Relaxed structures: Pbcn FeAl3Si2(100) on P21/c ZrO2(110)

2 cells of FeAl3Si2(100) on 3 of ZrO2(110), with [001] along [1-1-1]; the film is strained by +4.7% and −1.7% in the plane and −0.4% along its normal. The learned potential PET-MAD placed the film on the substrate, for up to three pairs of terminations. DFT then relaxed up to 6 Å on each side of the interface, with the rest of the substrate held and the rest of the film rigid, and the same atoms of each slab alone.

The strained slab of Pbcn FeAl3Si2(100) alone (48 Al, 16 Fe and 32 Si atoms), relaxed in r2SCAN+rVV10:
96
Lattice="-6.1488 7.2795 0 -9.8057 -7.2795 0 0 0 25.6" pbc="T T F"
Al -1.237 -0.421 7.168
Al -6.587 -3.628 7.502
Si -13.575 1.257 7.473
Si -3.989 2.935 7.481
Si -8.556 4.727 7.518
Si -8.09 -1.329 7.717
Al -6.484 2.897 7.739
Al -14.166 -1.445 8.061
Al -11.65 -0.637 8.166
Al -11.017 -5.016 8.259
Al -5.615 -1.232 8.316
Al -9.068 2.208 8.264
Fe -9.372 -6.841 8.563
Fe -12.323 -2.944 8.646
Fe -7.28 0.568 8.609
Fe -10.533 4.021 8.646
Al -9.9 -2.644 9.125
Al -4.853 1.165 9.141
Al -11.721 1.956 9.232
Si -9.426 -0.092 9.43
Al -6.75 5.586 9.362
Si -8.336 -4.912 9.453
Si -3.277 -1.351 9.472
Si -4.66 3.785 9.656
Si -5.751 -3.095 10.525
Si -0.865 0.592 10.5
Si -6.989 1.752 10.537
Si -11.963 -1.852 10.599
Al -7.257 -0.849 10.619
Al -14.062 0.063 10.565
Al -2.443 2.843 10.621
Al -9.144 3.674 10.669
Al -8.329 -3.131 11.403
Al -3.408 0.514 11.395
Fe -6.879 -5.016 11.482
Fe -1.982 -1.384 11.491
Fe -9.753 -1.228 11.488
Al -11.434 0.49 11.464
Fe -4.863 2.391 11.54
Al -6.522 4.127 11.517
Al -9.287 -5.468 12.332
Al -8.726 0.883 12.28
Al -3.841 4.54 12.325
Al -4.384 -1.811 12.355
Si -10.854 -3.189 12.471
Si -5.947 0.457 12.487
Si -10.828 2.866 12.465
Si -5.904 6.493 12.456
Si -8.435 -1.358 13.511
Si -13.26 1.04 13.495
Si -3.532 2.281 13.511
Si -8.357 4.679 13.495
Al -6.815 -3.651 13.645
Al -1.912 -0.011 13.645
Al -11.214 -0.943 13.703
Al -6.311 2.696 13.703
Fe -9.328 -6.83 14.479
Al -10.795 -4.937 14.545
Fe -4.425 -3.191 14.479
Fe -12.242 -3.061 14.489
Al -13.87 -1.303 14.513
Al -5.892 -1.297 14.545
Fe -7.339 0.579 14.489
Al -8.967 2.337 14.513
Al -11.6 1.854 15.336
Al -6.697 5.494 15.336
Si -8.224 -4.881 15.434
Al -9.758 -2.628 15.356
Si -3.321 -1.241 15.434
Si -9.56 -0.007 15.417
Al -4.856 1.012 15.356
Si -4.657 3.632 15.417
Si -5.808 -3.118 16.434
Si -0.905 0.522 16.434
Si -11.951 -1.797 16.466
Si -7.048 1.843 16.466
Al -14.121 0.153 16.7
Al -9.218 3.793 16.7
Al -7.401 -0.711 16.763
Al -2.498 2.928 16.763
Fe -6.886 -5.017 17.336
Fe -1.983 -1.377 17.336
Fe -9.816 -1.208 17.36
Fe -4.913 2.432 17.36
Al -8.206 -3.06 17.614
Al -3.303 0.579 17.614
Al -11.649 0.403 17.783
Al -6.746 4.043 17.783
Al -9.134 1.139 17.852
Al -4.231 4.779 17.852
Al -9.218 -5.414 18.264
Si -10.653 -3.101 18.269
Al -4.315 -1.774 18.264
Si -5.751 0.538 18.269
Si -11.086 2.997 18.396
Si -6.183 6.636 18.396
